Relaxed surfaces of Rh (P-62m)

Miller indices refer to the conventional cell with roughly a = 4.7 Å, c = 34.4 Å. A slab's termination, or an adsorbate's site, needn't be the most stable one. Unless it was free, the lattice is the bulk crystal's, which may come from another functional.

A (0001) slab (Rh92), relaxed in r2SCAN:
92
Lattice="4.6546 0 0 0 8.062 0 0 0 48.7766" pbc="T T F"
Rh 0.042 0 7.275
Rh 2.978 0 9.027
Rh 0.831 1.473 9.054
Rh 3.128 2.669 9.069
Rh 0.734 4.031 9.077
Rh 3.128 5.393 9.069
Rh 0.831 6.589 9.054
Rh 4.647 0 11.204
Rh 2.327 1.339 11.225
Rh 4.651 2.687 11.238
Rh 2.331 4.031 11.238
Rh 4.651 5.375 11.238
Rh 2.327 6.723 11.225
Rh 1.553 0 13.398
Rh 3.882 1.347 13.408
Rh 1.546 2.691 13.411
Rh 3.873 4.031 13.428
Rh 1.546 5.371 13.411
Rh 3.882 6.715 13.408
Rh 3.099 0 15.606
Rh 0.774 1.342 15.609
Rh 3.103 2.683 15.613
Rh 0.775 4.031 15.613
Rh 3.103 5.379 15.613
Rh 0.774 6.72 15.609
Rh 4.652 0 17.808
Rh 2.325 1.344 17.801
Rh 4.654 2.688 17.806
Rh 2.326 4.031 17.81
Rh 4.654 5.374 17.806
Rh 2.325 6.718 17.801
Rh 1.551 0 20.002
Rh 3.878 1.343 20.001
Rh 1.551 2.686 20
Rh 3.879 4.031 20.001
Rh 1.551 5.376 20
Rh 3.878 6.719 20.001
Rh 3.103 0 22.189
Rh 0.777 1.345 22.188
Rh 3.104 2.687 22.187
Rh 0.776 4.031 22.187
Rh 3.104 5.375 22.187
Rh 0.777 6.717 22.188
Rh 0 0 24.388
Rh 2.327 1.344 24.389
Rh 0 2.687 24.388
Rh 2.328 4.031 24.389
Rh 0 5.375 24.388
Rh 2.327 6.718 24.389
Rh 3.103 0 26.59
Rh 0.776 1.344 26.589
Rh 3.105 2.686 26.588
Rh 0.776 4.031 26.588
Rh 3.105 5.376 26.588
Rh 0.776 6.718 26.589
Rh 1.552 0 28.776
Rh 3.878 1.345 28.777
Rh 1.551 2.688 28.775
Rh 3.878 4.031 28.775
Rh 1.551 5.374 28.775
Rh 3.878 6.717 28.777
Rh 4.654 0 30.967
Rh 2.327 1.343 30.971
Rh 4.652 2.687 30.976
Rh 2.325 4.031 30.968
Rh 4.652 5.375 30.976
Rh 2.327 6.719 30.971
Rh 3.102 0 33.164
Rh 0.776 1.348 33.164
Rh 3.101 2.689 33.168
Rh 0.772 4.031 33.17
Rh 3.101 5.373 33.168
Rh 0.776 6.714 33.164
Rh 1.546 0 35.349
Rh 3.874 1.34 35.365
Rh 1.555 2.684 35.368
Rh 3.881 4.031 35.379
Rh 1.555 5.378 35.368
Rh 3.874 6.722 35.365
Rh 0.003 0 37.539
Rh 2.324 1.344 37.539
Rh 2.324 6.718 37.539
Rh 0 2.692 37.552
Rh 2.319 4.031 37.572
Rh 0 5.37 37.552
Rh 3.062 0 39.699
Rh 0.801 1.362 39.707
Rh 3.159 2.558 39.723
Rh 0.65 4.031 39.75
Rh 3.159 5.504 39.723
Rh 0.801 6.7 39.707
Rh 2.37 4.031 41.502

A (10-16) slab (Rh184), relaxed in r2SCAN:
184
Lattice="4.6546 0 0 0 42.0814 0 0 0 28.6754" pbc="T T F"
Rh 3.133 1.614 7.424
Rh 2.369 4.137 7.544
Rh 1.613 6.653 7.685
Rh 0.829 9.215 7.817
Rh 0.055 11.773 7.959
Rh 3.94 14.327 8.101
Rh 3.161 16.886 8.238
Rh 0.804 0.854 8.41
Rh 2.371 19.433 8.383
Rh 0.049 3.386 8.465
Rh 3.114 21.975 8.54
Rh 3.93 5.915 8.611
Rh 3.144 8.465 8.745
Rh 3.888 24.525 8.685
Rh 0.008 27.076 8.827
Rh 2.37 11.021 8.886
Rh 1.6 13.579 9.027
Rh 0.789 29.635 8.983
Rh 1.551 32.148 9.123
Rh 0.823 16.137 9.156
Rh 0.046 18.68 9.307
Rh 2.346 34.643 9.257
Rh 3.128 0.048 9.471
Rh 0.793 21.214 9.452
Rh 2.347 2.59 9.638
Rh 1.57 23.775 9.609
Rh 1.561 5.138 9.788
Rh 2.345 26.329 9.751
Rh 0.789 7.698 9.915
Rh 3.129 28.874 9.906
Rh 0.012 10.248 10.049
Rh 3.88 31.414 10.048
Rh 3.894 12.802 10.194
Rh 4.651 33.953 10.157
Rh 3.119 15.351 10.328
Rh 0.809 36.425 10.384
Rh 2.365 17.906 10.48
Rh 0.052 38.846 10.509
Rh 0.812 41.338 10.516
Rh 3.157 20.454 10.632
Rh 0.016 1.817 10.729
Rh 3.928 23.009 10.776
Rh 3.893 4.38 10.866
Rh 0.051 25.561 10.917
Rh 3.13 6.94 11.004
Rh 2.358 9.492 11.146
Rh 0.833 28.106 11.076
Rh 1.593 30.653 11.217
Rh 1.582 12.05 11.284
Rh 0.81 14.597 11.421
Rh 2.367 33.233 11.365
Rh 3.18 35.731 11.501
Rh 2.389 38.138 11.535
Rh 0.037 17.152 11.576
Rh 3.124 40.618 11.597
Rh 0.821 19.686 11.719
Rh 2.342 1.06 11.822
Rh 1.592 22.235 11.857
Rh 1.564 3.625 11.955
Rh 2.365 24.802 12.008
Rh 0.801 6.185 12.107
Rh 0.036 8.738 12.247
Rh 3.142 27.36 12.162
Rh 3.909 29.919 12.309
Rh 3.914 11.291 12.381
Rh 3.14 13.838 12.521
Rh 0.027 32.468 12.458
Rh 0.847 35.001 12.645
Rh 2.367 16.389 12.672
Rh 0.079 37.371 12.721
Rh 3.143 18.941 12.831
Rh 0.818 39.882 12.769
Rh 0.019 0.317 12.905
Rh 3.905 2.872 13.043
Rh 3.921 21.488 12.961
Rh 0.036 24.042 13.105
Rh 3.133 5.425 13.196
Rh 2.363 7.977 13.335
Rh 0.806 26.597 13.252
Rh 1.581 29.162 13.411
Rh 1.589 10.533 13.478
Rh 2.35 31.712 13.538
Rh 0.818 13.084 13.617
Rh 3.16 34.28 13.695
Rh 0.044 15.632 13.761
Rh 0.816 18.19 13.927
Rh 3.147 39.064 13.907
Rh 2.355 41.623 14.039
Rh 1.589 20.734 14.059
Rh 1.581 2.096 14.171
Rh 2.36 23.285 14.193
Rh 0.803 4.655 14.339
Rh 3.13 25.842 14.336
Rh 0.032 7.212 14.482
Rh 3.908 28.401 14.504
Rh 3.917 9.763 14.616
Rh 0.028 30.956 14.637
Rh 3.143 12.307 14.748
Rh 0.819 33.514 14.768
Rh 2.372 14.866 14.914
Rh 0.833 38.298 14.98
Rh 3.145 17.413 15.059
Rh 0.023 40.867 15.137
Rh 3.917 19.965 15.197
Rh 3.909 1.336 15.264
Rh 0.036 22.521 15.341
Rh 3.133 3.901 15.424
Rh 0.805 25.072 15.479
Rh 2.364 6.456 15.57
Rh 1.578 27.626 15.632
Rh 1.594 9.009 15.715
Rh 0.815 11.557 15.844
Rh 2.346 30.181 15.77
Rh 3.145 32.696 15.906
Rh 0.039 14.108 16.003
Rh 2.406 35.208 15.954
Rh 3.174 37.578 16.031
Rh 0.813 16.659 16.155
Rh 2.354 40.111 16.217
Rh 1.587 19.207 16.294
Rh 1.582 0.578 16.366
Rh 2.363 21.759 16.428
Rh 0.814 3.138 16.513
Rh 3.128 24.313 16.569
Rh 0.037 5.695 16.667
Rh 3.892 26.872 16.72
Rh 3.919 8.262 16.818
Rh 0.015 29.438 16.853
Rh 3.148 10.811 16.956
Rh 2.365 13.345 17.099
Rh 0.796 31.961 17.079
Rh 0.062 34.441 17.14
Rh 0.852 36.848 17.175
Rh 3.138 15.901 17.255
Rh 0.039 39.346 17.311
Rh 3.91 18.448 17.391
Rh 0.03 21.005 17.53
Rh 3.92 41.926 17.458
Rh 3.16 2.392 17.6
Rh 0.802 23.557 17.671
Rh 2.379 4.937 17.758
Rh 1.566 26.118 17.809
Rh 1.601 7.489 17.899
Rh 2.343 28.681 17.946
Rh 0.83 10.043 18.044
Rh 0.038 12.592 18.195
Rh 3.139 31.241 18.159
Rh 2.379 33.733 18.166
Rh 0.792 15.146 18.348
Rh 3.136 36.154 18.291
Rh 1.566 17.695 18.482
Rh 2.324 38.626 18.519
Rh 2.34 20.249 18.626
Rh 1.553 41.165 18.627
Rh 0.802 1.623 18.77
Rh 3.117 22.799 18.761
Rh 0.018 4.169 18.924
Rh 3.888 25.359 18.888
Rh 0.02 27.908 19.037
Rh 3.897 6.722 19.067
Rh 3.12 9.283 19.224
Rh 0.801 30.449 19.204
Rh 2.373 11.818 19.368
Rh 0.018 37.936 19.419
Rh 3.15 14.36 19.519
Rh 3.928 16.919 19.649
Rh 3.878 40.431 19.552
Rh 3.117 0.863 19.693
Rh 2.336 3.421 19.849
Rh 0.042 19.477 19.79
Rh 0.817 22.032 19.931
Rh 1.561 5.972 19.99
Rh 0.787 8.523 20.135
Rh 1.603 24.583 20.064
Rh 2.377 27.111 20.211
Rh 0.044 11.065 20.292
Rh 3.131 29.644 20.265
Rh 0.834 13.611 20.437
Rh 1.613 16.171 20.575
Rh 2.383 18.725 20.717
Rh 3.156 21.283 20.858
Rh 3.94 23.844 20.991
Rh 0.042 26.361 21.131
Rh 0.805 28.883 21.251

A (10-12) slab (Rh138), relaxed in r2SCAN:
138
Lattice="4.6546 0 0 0 35.3677 0 0 0 28.1898" pbc="T T F"
Rh 0.066 4.012 7.465
Rh 1.582 6.086 7.887
Rh 3.909 12.774 8.045
Rh 0.826 1.619 8.257
Rh 3.1 8.212 8.348
Rh 0.758 14.865 8.503
Rh 2.392 3.667 8.594
Rh 4.633 10.37 8.793
Rh 2.25 16.986 8.931
Rh 3.893 5.843 9.083
Rh 4.625 23.659 9.121
Rh 1.566 12.448 9.199
Rh 3.148 1.285 9.438
Rh 0.754 19.115 9.43
Rh 0.774 7.976 9.519
Rh 3.108 25.753 9.567
Rh 3.072 14.605 9.675
Rh 0.02 3.398 9.924
Rh 3.902 21.26 9.866
Rh 2.313 10.073 10.002
Rh 1.597 27.881 10.039
Rh 4.577 16.739 10.131
Rh 2.311 23.345 10.28
Rh 1.571 5.518 10.397
Rh 2.333 34.345 10.439
Rh 3.861 12.185 10.533
Rh 0.052 30.015 10.505
Rh 3.087 18.879 10.584
Rh 0.766 1.003 10.729
Rh 0.791 25.502 10.759
Rh 3.113 7.641 10.857
Rh 0.748 14.303 11.005
Rh 3.177 32.087 10.996
Rh 1.566 20.972 11.085
Rh 3.91 27.615 11.214
Rh 2.35 3.106 11.271
Rh 0.002 9.756 11.345
Rh 2.305 16.421 11.446
Rh 0.022 34.041 11.479
Rh 0.018 23.08 11.601
Rh 3.902 5.219 11.723
Rh 2.384 29.74 11.687
Rh 1.545 11.877 11.853
Rh 0.757 18.541 11.931
Rh 3.15 0.696 12.112
Rh 3.121 25.199 12.084
Rh 0.786 7.346 12.183
Rh 0.899 31.822 12.245
Rh 3.082 13.996 12.333
Rh 3.878 20.655 12.427
Rh 1.565 27.302 12.55
Rh 0.025 2.825 12.562
Rh 2.332 9.473 12.668
Rh 4.639 16.119 12.803
Rh 2.336 22.774 12.934
Rh 1.578 4.936 13.014
Rh 0.032 29.427 13.006
Rh 3.88 11.597 13.147
Rh 0.87 0.433 13.312
Rh 3.087 18.25 13.26
Rh 0.791 24.892 13.418
Rh 3.112 7.078 13.487
Rh 3.123 31.594 13.535
Rh 0.757 13.713 13.63
Rh 1.549 20.364 13.742
Rh 2.359 2.53 13.851
Rh 3.901 27.022 13.877
Rh 0.001 9.198 13.965
Rh 2.291 15.846 14.095
Rh 0.058 33.53 14.095
Rh 0.001 22.495 14.225
Rh 3.901 4.671 14.313
Rh 2.359 29.162 14.339
Rh 1.549 11.328 14.447
Rh 0.757 17.979 14.56
Rh 3.123 0.099 14.654
Rh 3.112 24.615 14.703
Rh 0.791 6.8 14.772
Rh 3.087 13.442 14.93
Rh 0.87 31.259 14.878
Rh 3.88 20.096 15.043
Rh 0.032 2.265 15.184
Rh 1.578 26.756 15.175
Rh 2.336 8.918 15.256
Rh 4.639 15.573 15.387
Rh 2.332 22.219 15.522
Rh 1.565 4.39 15.64
Rh 0.025 28.867 15.628
Rh 3.878 11.037 15.763
Rh 3.082 17.696 15.857
Rh 0.899 35.238 15.945
Rh 0.786 24.346 16.006
Rh 3.121 6.494 16.106
Rh 3.15 30.996 16.078
Rh 0.757 13.151 16.259
Rh 1.545 19.816 16.337
Rh 2.384 1.952 16.503
Rh 3.902 26.474 16.467
Rh 0.018 8.612 16.589
Rh 2.305 15.271 16.743
Rh 0.022 33.019 16.711
Rh 0.002 21.936 16.845
Rh 2.35 28.587 16.919
Rh 3.91 4.078 16.976
Rh 1.566 10.72 17.105
Rh 0.748 17.389 17.185
Rh 3.177 34.973 17.193
Rh 3.113 24.052 17.333
Rh 0.791 6.19 17.43
Rh 0.766 30.689 17.461
Rh 3.087 12.813 17.606
Rh 0.052 1.677 17.685
Rh 3.861 19.507 17.657
Rh 1.571 26.175 17.793
Rh 2.333 32.715 17.751
Rh 2.311 8.347 17.91
Rh 4.577 14.953 18.059
Rh 1.597 3.812 18.151
Rh 2.313 21.62 18.188
Rh 3.902 10.432 18.323
Rh 0.02 28.294 18.266
Rh 3.072 17.088 18.515
Rh 3.108 5.94 18.623
Rh 0.774 23.716 18.671
Rh 0.754 12.577 18.759
Rh 3.148 30.407 18.751
Rh 1.566 19.244 18.991
Rh 4.625 8.033 19.068
Rh 3.893 25.849 19.107
Rh 2.25 14.706 19.259
Rh 4.633 21.323 19.397
Rh 2.392 28.026 19.596
Rh 0.758 16.827 19.687
Rh 3.1 23.48 19.842
Rh 0.826 30.074 19.932
Rh 3.909 18.918 20.145
Rh 1.582 25.606 20.303
Rh 0.066 27.681 20.725

A (10-14) slab (Rh138), relaxed in r2SCAN:
138
Lattice="4.6546 0 0 0 38.0245 0 0 0 26.6464" pbc="T T F"
Rh 0.824 7.038 7.414
Rh 1.607 4.529 7.718
Rh 2.357 2.036 8.01
Rh 1.597 11.575 7.988
Rh 2.324 9.044 8.233
Rh 3.056 18.601 8.28
Rh 3.12 37.527 8.316
Rh 3.135 6.505 8.454
Rh 2.316 16.104 8.544
Rh 3.917 3.958 8.767
Rh 3.072 13.581 8.797
Rh 2.3 23.121 8.848
Rh 3.903 11.006 9.033
Rh 0.027 1.425 9.066
Rh 1.565 20.602 9.091
Rh 2.315 30.166 9.154
Rh 0.745 18.052 9.298
Rh 4.646 8.501 9.37
Rh 1.559 27.671 9.425
Rh 0.805 36.928 9.397
Rh 4.646 15.512 9.601
Rh 0.77 5.956 9.721
Rh 0.814 25.142 9.671
Rh 0.754 13.047 9.929
Rh 0 22.564 9.907
Rh 1.547 3.408 10.045
Rh 0.832 32.103 10.019
Rh 4.639 34.446 9.956
Rh 3.893 20.065 10.236
Rh 4.645 29.614 10.191
Rh 2.329 0.87 10.324
Rh 1.549 10.489 10.285
Rh 3.883 27.09 10.474
Rh 2.337 7.932 10.612
Rh 3.115 17.511 10.58
Rh 3.084 36.4 10.616
Rh 3.133 24.604 10.796
Rh 3.108 5.395 10.95
Rh 2.321 14.981 10.885
Rh 2.326 33.95 10.885
Rh 3.1 12.445 11.174
Rh 2.352 22.042 11.152
Rh 3.216 31.606 11.175
Rh 3.886 2.848 11.251
Rh 3.885 9.905 11.515
Rh 1.556 19.485 11.467
Rh 2.357 29.102 11.457
Rh 0.009 0.322 11.57
Rh 1.58 26.543 11.747
Rh 0.012 7.364 11.84
Rh 0.782 16.954 11.809
Rh 0.809 35.831 11.907
Rh 0.794 24.007 12.031
Rh 0.792 4.834 12.148
Rh 4.648 14.414 12.108
Rh 0.771 11.884 12.411
Rh 0.012 21.461 12.379
Rh 0.793 31.098 12.377
Rh 1.564 2.316 12.462
Rh 1.562 9.365 12.724
Rh 3.883 18.919 12.7
Rh 0.031 28.527 12.669
Rh 2.34 37.834 12.789
Rh 3.096 16.404 13.012
Rh 3.904 25.986 12.968
Rh 3.184 35.305 13.03
Rh 2.335 6.837 13.055
Rh 2.326 13.884 13.323
Rh 3.126 23.459 13.285
Rh 2.337 32.897 13.323
Rh 3.126 4.309 13.361
Rh 3.096 11.365 13.634
Rh 2.335 20.932 13.591
Rh 3.184 30.488 13.617
Rh 3.904 1.782 13.679
Rh 3.883 8.849 13.946
Rh 1.562 18.403 13.923
Rh 2.34 27.96 13.857
Rh 0.031 37.266 13.977
Rh 0.771 15.885 14.235
Rh 1.564 25.453 14.184
Rh 0.012 6.307 14.267
Rh 0.793 34.695 14.27
Rh 4.648 13.355 14.539
Rh 0.792 22.935 14.499
Rh 0.794 3.761 14.616
Rh 0.809 29.962 14.74
Rh 0.782 10.815 14.838
Rh 0.012 20.405 14.806
Rh 1.58 1.226 14.899
Rh 3.885 17.864 15.131
Rh 0.009 27.446 15.076
Rh 1.556 8.284 15.179
Rh 2.357 36.691 15.189
Rh 3.886 24.921 15.395
Rh 2.352 5.727 15.495
Rh 3.1 15.323 15.472
Rh 3.216 34.187 15.471
Rh 3.108 22.374 15.697
Rh 3.133 3.165 15.85
Rh 2.321 12.787 15.761
Rh 2.326 31.843 15.762
Rh 2.337 19.837 16.034
Rh 3.084 29.393 16.031
Rh 3.115 10.258 16.067
Rh 3.883 0.679 16.173
Rh 2.329 26.899 16.322
Rh 3.893 7.704 16.41
Rh 1.549 17.28 16.361
Rh 4.645 36.179 16.456
Rh 1.547 24.361 16.601
Rh 0.832 33.69 16.627
Rh 0 5.205 16.739
Rh 0.754 14.722 16.717
Rh 4.639 31.348 16.691
Rh 0.77 21.813 16.925
Rh 0.814 2.627 16.975
Rh 4.646 12.256 17.045
Rh 1.559 0.098 17.221
Rh 0.805 28.865 17.25
Rh 0.745 9.717 17.349
Rh 4.646 19.267 17.277
Rh 2.315 35.627 17.492
Rh 1.565 7.167 17.555
Rh 3.903 16.763 17.614
Rh 0.027 26.344 17.58
Rh 2.3 4.648 17.798
Rh 3.072 14.188 17.85
Rh 3.917 23.81 17.879
Rh 2.316 11.665 18.102
Rh 3.135 21.264 18.193
Rh 3.12 28.266 18.331
Rh 3.056 9.168 18.366
Rh 2.324 18.725 18.413
Rh 2.357 25.732 18.636
Rh 1.597 16.193 18.659
Rh 1.607 23.239 18.929
Rh 0.824 20.731 19.233

A (10-11) slab (Rh138), relaxed in r2SCAN with the first 62 atoms held:
138
Lattice="4.6546 0 0 2.3273 34.6717 0 0 0 28.2447" pbc="T T F"
Rh 3.875 5.736 11.428
Rh 3.104 18.974 11.624
Rh 2.327 30.01 11.564
Rh 0.774 7.917 11.684
Rh 2.327 10.103 11.939
Rh 1.551 21.146 11.878
Rh 5.48 32.172 11.904
Rh 4.655 23.329 12.135
Rh 3.88 12.277 12.194
Rh 3.153 1.23 12.34
Rh 5.429 14.449 12.448
Rh 3.104 25.505 12.388
Rh 4.655 3.412 12.509
Rh 6.208 27.685 12.648
Rh 2.327 16.633 12.704
Rh 1.553 5.58 12.759
Rh 4.655 29.854 12.899
Rh 3.104 7.761 13.02
Rh 5.429 18.817 12.959
Rh 3.153 32.036 13.067
Rh 3.88 20.989 13.214
Rh 4.655 9.937 13.273
Rh 0.825 1.094 13.504
Rh 1.551 12.12 13.529
Rh 2.327 23.162 13.468
Rh 5.428 25.348 13.724
Rh 2.327 3.255 13.844
Rh 3.104 14.292 13.784
Rh 4.655 16.477 14.038
Rh 3.875 27.53 13.979
Rh 3.881 5.423 14.101
Rh 2.327 29.705 14.234
Rh 3.104 18.661 14.295
Rh 0.777 7.605 14.351
Rh 1.551 20.833 14.549
Rh 5.331 31.87 14.487
Rh 2.327 9.781 14.607
Rh 2.327 33.734 14.706
Rh 4.655 23.016 14.804
Rh 3.004 0.927 14.924
Rh 3.878 11.964 14.862
Rh 5.431 14.136 15.116
Rh 3.104 25.192 15.06
Rh 4.655 3.092 15.177
Rh 6.208 27.374 15.311
Rh 1.548 5.268 15.432
Rh 2.327 16.32 15.373
Rh 5.431 18.505 15.628
Rh 4.655 29.542 15.568
Rh 3.101 7.449 15.687
Rh 4.655 9.635 15.943
Rh 3.878 20.677 15.882
Rh 3.153 31.703 15.907
Rh 2.327 22.86 16.138
Rh 1.552 11.808 16.198
Rh 0.825 0.761 16.344
Rh 5.431 25.036 16.391
Rh 2.327 2.943 16.513
Rh 3.102 13.98 16.452
Rh 4.655 16.164 16.707
Rh 3.881 27.217 16.652
Rh 3.881 5.112 16.763
Rh 4.717 4.165 7.312
Rh 1.575 6.262 7.533
Rh 3.103 8.413 7.785
Rh 4.662 10.595 8.039
Rh 0.835 1.861 8.336
Rh 1.55 12.758 8.297
Rh 2.389 3.932 8.476
Rh 3.083 14.927 8.563
Rh 3.885 6.136 8.747
Rh 4.584 17.101 8.797
Rh 0.787 8.289 8.991
Rh 3.085 19.274 9.076
Rh 2.333 10.438 9.242
Rh 1.546 21.447 9.32
Rh 3.164 1.658 9.53
Rh 3.875 12.61 9.501
Rh 4.655 23.621 9.577
Rh 5.412 14.776 9.748
Rh 4.67 3.797 9.824
Rh 3.095 25.821 9.837
Rh 2.258 16.96 10.006
Rh 1.559 5.946 10.091
Rh 6.217 27.987 10.091
Rh 3.112 8.103 10.343
Rh 5.415 19.141 10.26
Rh 4.685 30.12 10.376
Rh 3.873 21.311 10.522
Rh 4.658 10.271 10.596
Rh 4.689 34.156 10.679
Rh 0.78 1.512 10.84
Rh 2.326 23.494 10.775
Rh 1.554 12.44 10.854
Rh 5.433 25.656 11.033
Rh 3.091 14.613 11.107
Rh 2.342 3.603 11.214
Rh 4.641 16.796 11.344
Rh 3.878 27.834 11.299
Rh 2.431 33.986 11.802
Rh 2.322 29.35 16.87
Rh 0.776 7.294 17.043
Rh 3.093 18.343 16.969
Rh 5.422 31.503 17.125
Rh 1.553 20.519 17.223
Rh 2.324 9.463 17.301
Rh 3.092 0.738 17.543
Rh 4.656 22.684 17.483
Rh 3.875 11.644 17.554
Rh 2.344 33.492 17.578
Rh 4.654 2.831 17.748
Rh 3.109 24.855 17.737
Rh 5.417 13.815 17.819
Rh 1.56 4.972 17.982
Rh 6.217 27.018 17.998
Rh 2.261 15.998 18.065
Rh 3.107 7.141 18.237
Rh 4.661 29.157 18.234
Rh 5.414 18.181 18.329
Rh 4.653 9.326 18.498
Rh 3.875 20.348 18.577
Rh 3.086 31.274 18.559
Rh 4.629 33.346 18.673
Rh 1.546 11.507 18.755
Rh 2.328 22.52 18.827
Rh 3.086 13.684 19
Rh 5.438 24.681 19.093
Rh 4.587 15.858 19.262
Rh 3.886 26.837 19.343
Rh 3.086 18.028 19.512
Rh 2.334 28.99 19.609
Rh 1.548 20.2 19.779
Rh 5.475 31.171 19.84
Rh 4.659 22.37 20.038
Rh 3.11 24.533 20.297
Rh 6.204 26.692 20.554
Rh 4.69 28.863 20.797
Rh 3.153 30.928 21.035

A (10-15) slab (Rh138), relaxed in r2SCAN with the first 56 atoms held:
138
Lattice="4.6546 0 0 2.3273 39.9012 0 0 0 24.7234" pbc="T T F"
Rh 3.881 23.652 10.439
Rh 4.655 26.219 10.389
Rh 2.327 18.498 10.54
Rh 3.104 21.077 10.491
Rh 5.431 13.365 10.649
Rh 1.551 15.93 10.596
Rh 0.776 8.211 10.748
Rh 4.655 10.788 10.699
Rh 1.551 5.645 10.802
Rh 3.104 0.499 10.906
Rh 2.327 3.078 10.857
Rh 2.327 35.258 11.009
Rh 6.208 37.825 10.958
Rh 3.153 32.655 11.141
Rh 2.327 25.534 11.545
Rh 3.004 28.1 11.49
Rh 1.553 22.97 11.605
Rh 4.655 17.828 11.705
Rh 5.428 20.397 11.652
Rh 3.102 12.686 11.81
Rh 3.878 15.252 11.754
Rh 3.104 7.533 11.906
Rh 2.327 10.109 11.858
Rh 4.655 2.39 12.011
Rh 3.88 4.966 11.962
Rh 3.875 37.148 12.115
Rh 3.104 39.723 12.063
Rh 5.48 32.063 12.153
Rh 4.655 34.585 12.172
Rh 4.655 29.72 12.438
Rh 4.655 24.856 12.705
Rh 5.48 27.378 12.724
Rh 3.104 19.718 12.813
Rh 3.875 22.293 12.761
Rh 1.552 14.573 12.914
Rh 2.327 17.149 12.865
Rh 4.655 9.43 13.018
Rh 0.776 12.007 12.97
Rh 1.551 4.287 13.122
Rh 0.775 6.854 13.067
Rh 2.327 1.712 13.171
Rh 5.428 39.043 13.224
Rh 2.327 33.907 13.331
Rh 6.208 36.471 13.272
Rh 3.004 31.341 13.386
Rh 3.153 26.786 13.735
Rh 1.553 21.616 13.918
Rh 2.327 24.183 13.868
Rh 4.655 16.462 14.019
Rh 5.431 19.041 13.97
Rh 3.104 11.329 14.128
Rh 3.878 13.894 14.074
Rh 3.104 6.174 14.227
Rh 2.327 8.752 14.178
Rh 4.655 1.042 14.336
Rh 3.878 3.609 14.281
Rh 3.036 15.361 7.334
Rh 3.12 10.281 7.415
Rh 2.318 12.834 7.36
Rh 4.686 5.128 7.513
Rh 3.914 7.7 7.463
Rh 0.808 2.558 7.563
Rh 3.921 39.883 7.616
Rh 5.451 34.8 7.709
Rh 4.684 37.347 7.664
Rh 4.615 27.392 8.126
Rh 3.853 24.914 8.215
Rh 4.654 12.145 8.332
Rh 5.381 14.703 8.299
Rh 1.565 17.283 8.346
Rh 2.3 19.859 8.348
Rh 3.063 22.423 8.295
Rh 1.569 7.015 8.441
Rh 0.784 9.587 8.382
Rh 3.116 1.87 8.543
Rh 2.341 4.441 8.495
Rh 6.229 39.209 8.601
Rh 3.125 34.093 8.738
Rh 2.349 36.649 8.653
Rh 2.334 31.581 9.009
Rh 2.293 26.776 9.146
Rh 3.103 29.224 9.138
Rh 1.51 24.275 9.242
Rh 4.646 19.168 9.345
Rh 5.41 21.731 9.292
Rh 3.888 16.645 9.424
Rh 3.106 14.053 9.514
Rh 3.077 8.891 9.602
Rh 2.321 11.47 9.564
Rh 4.638 3.75 9.7
Rh 3.859 6.327 9.656
Rh 0.759 1.186 9.757
Rh 4.648 35.948 9.844
Rh 3.862 38.524 9.818
Rh 4.702 30.971 9.933
Rh 5.399 33.427 9.866
Rh 5.503 28.65 10.228
Rh 3.88 35.844 14.412
Rh 3.111 38.397 14.377
Rh 4.64 33.283 14.496
Rh 5.487 30.824 14.641
Rh 4.696 28.489 14.935
Rh 4.649 23.498 15.031
Rh 5.397 26.024 15.011
Rh 3.082 18.348 15.112
Rh 3.863 20.912 15.057
Rh 1.541 13.203 15.212
Rh 2.311 15.799 15.152
Rh 0.747 10.598 15.314
Rh 0.747 5.513 15.442
Rh 4.648 8.076 15.381
Rh 2.301 0.375 15.535
Rh 1.522 2.938 15.48
Rh 6.162 35.191 15.631
Rh 5.41 37.724 15.584
Rh 3.09 30.235 15.737
Rh 2.286 32.687 15.731
Rh 2.33 27.874 15.859
Rh 3.124 25.358 16.133
Rh 2.352 22.799 16.224
Rh 5.445 17.675 16.34
Rh 1.578 20.235 16.283
Rh 3.056 4.821 16.421
Rh 2.312 7.384 16.378
Rh 3.077 9.95 16.379
Rh 3.914 12.534 16.414
Rh 4.679 15.106 16.373
Rh 3.833 2.261 16.475
Rh 6.942 39.594 16.527
Rh 3.063 37.039 16.577
Rh 4.605 32.072 16.744
Rh 3.846 34.557 16.65
Rh 4.687 22.099 17.207
Rh 5.451 24.645 17.164
Rh 2.371 14.42 17.349
Rh 3.136 16.972 17.306
Rh 3.922 19.564 17.258
Rh 1.606 11.873 17.382
